Relaxed surfaces of Sc2ZnN (Cmcm)

Miller indices refer to the conventional cell with roughly a = 3.2 Å, b = 17.2 Å, c = 4.5 Å. A slab's termination, or an adsorbate's site, needn't be the most stable one. Unless it was free, the lattice is the bulk crystal's, which may come from another functional.

A (150) slab (10 N, 20 Sc and 10 Zn atoms), relaxed in r2SCAN:
40
Lattice="4.4494 0 0 0 11.6462 0 0 0 25.1158" pbc="T T F"
Sc 1.112 0.632 7.732
Zn 1.112 4.644 7.668
Sc 3.337 2.895 7.822
N 3.337 0.758 7.862
N 1.112 10.116 7.901
Sc 3.337 10.244 8.004
Sc 1.112 7.856 8.083
Zn 3.337 5.841 8.361
Zn 1.112 2.699 9.788
Sc 3.337 0.838 10.139
Sc 1.112 10.149 10.106
N 1.112 7.922 10.215
N 3.337 10.268 10.173
Sc 3.337 8.052 10.305
Sc 1.112 5.664 10.353
Zn 3.337 3.766 10.634
Zn 1.112 0.593 12.107
Sc 1.112 7.961 12.432
Sc 3.337 10.308 12.445
N 3.337 8.071 12.532
N 1.112 5.747 12.584
Sc 1.112 3.51 12.671
Sc 3.337 5.858 12.684
Zn 3.337 1.579 13.009
Zn 1.112 10.052 14.482
Sc 1.112 5.766 14.811
Sc 3.337 8.154 14.763
N 1.112 3.55 14.943
N 3.337 5.897 14.901
Sc 1.112 1.334 14.977
Sc 3.337 3.669 15.01
Zn 3.337 11.119 15.328
Zn 1.112 7.977 16.755
Sc 3.337 5.962 17.032
Sc 1.112 3.574 17.111
N 3.337 3.702 17.214
N 1.112 1.414 17.254
Sc 1.112 10.923 17.293
Sc 3.337 1.54 17.384
Zn 3.337 9.174 17.447

A (001) slab (6 N, 12 Sc and 6 Zn atoms), relaxed in r2SCAN:
24
Lattice="3.1809 0 0 -1.5905 8.5085 0 0 0 26.0234" pbc="T T F"
Zn 0 7.864 7.437
Sc 0 1.874 7.516
N 1.59 3.429 7.461
Sc 0 4.891 7.484
N 0 5.074 9.638
Zn 1.59 0.679 9.683
Sc 1.59 3.542 9.703
Sc 1.59 6.646 9.678
Sc 0 1.824 11.918
N 1.59 3.4 11.91
Sc 0 4.93 11.893
Zn 0 7.825 11.887
Zn 1.59 0.683 14.136
Sc 1.59 3.579 14.13
N 0 5.108 14.113
Sc 1.59 6.684 14.105
Sc 0 1.863 16.345
Sc 0 4.966 16.321
Zn 0 7.829 16.34
N 1.59 3.435 16.385
Sc 1.59 3.617 18.539
Sc 1.59 6.634 18.508
Zn 1.59 0.645 18.587
N 0 5.08 18.563

A (130) slab (8 N, 16 Sc and 8 Zn atoms), relaxed in r2SCAN with the first 13 atoms held:
32
Lattice="4.4494 0 0 0 9.755 0 0 0 25.8361" pbc="T T F"
N 3.337 4.442 10.837
N 1.112 2.201 11.404
Sc 3.337 2.334 11.479
Sc 1.112 0.042 12.016
Zn 1.112 6.834 12.178
Zn 3.337 8.009 12.837
Sc 3.337 5.046 12.999
Sc 1.112 2.753 13.537
N 3.337 2.886 13.611
N 1.112 0.645 14.178
Sc 3.337 0.779 14.253
Sc 1.112 8.241 14.791
Zn 1.112 5.278 14.953
Sc 3.337 8.046 7.653
Sc 1.112 5.837 8.015
N 3.337 6.016 8.067
N 1.112 3.769 8.633
Sc 3.337 3.937 8.716
Sc 1.112 1.659 9.295
Zn 1.112 8.373 9.382
Zn 3.337 9.593 10.058
Sc 3.337 6.606 10.291
Sc 1.112 4.327 10.78
Zn 3.337 6.519 15.537
Sc 3.337 3.384 15.804
N 3.337 1.187 16.332
Sc 1.112 1.143 16.361
N 1.112 8.852 16.977
Sc 3.337 8.987 17.104
Zn 1.112 4.025 17.333
Sc 1.112 6.829 17.547
Zn 3.337 5.258 17.928

A (041) slab (8 N, 16 Sc and 8 Zn atoms), relaxed in r2SCAN:
32
Lattice="3.1809 0 0 -1.5905 12.3119 0 0 0 26.6536" pbc="T T F"
Sc 0 2.601 7.49
Sc 1.59 5.394 7.783
Zn 0 7.788 8.449
N 1.59 1.586 8.538
N 0 4.289 8.848
Zn 0 10.239 9.096
Sc 0 0.47 9.607
Sc 1.59 3.271 9.998
Sc 0 5.826 10.514
Sc 1.59 8.647 10.802
Zn 0 11.075 11.523
N 1.59 4.76 11.646
N 0 7.523 11.963
Zn 1.59 1.266 12.05
Sc 0 3.67 12.77
Sc 1.59 6.488 13.049
Sc 0 9.04 13.605
Sc 1.59 11.858 13.884
Zn 1.59 1.95 14.603
N 1.59 8.005 14.69
N 0 10.768 15.007
Zn 1.59 4.452 15.131
Sc 0 6.881 15.851
Sc 1.59 9.702 16.139
Sc 0 12.257 16.655
Sc 0 2.746 17.047
Zn 1.59 5.289 17.557
N 1.59 11.239 17.805
N 1.59 1.63 18.116
Zn 1.59 7.74 18.204
Sc 0 10.134 18.87
Sc 0 0.615 19.164
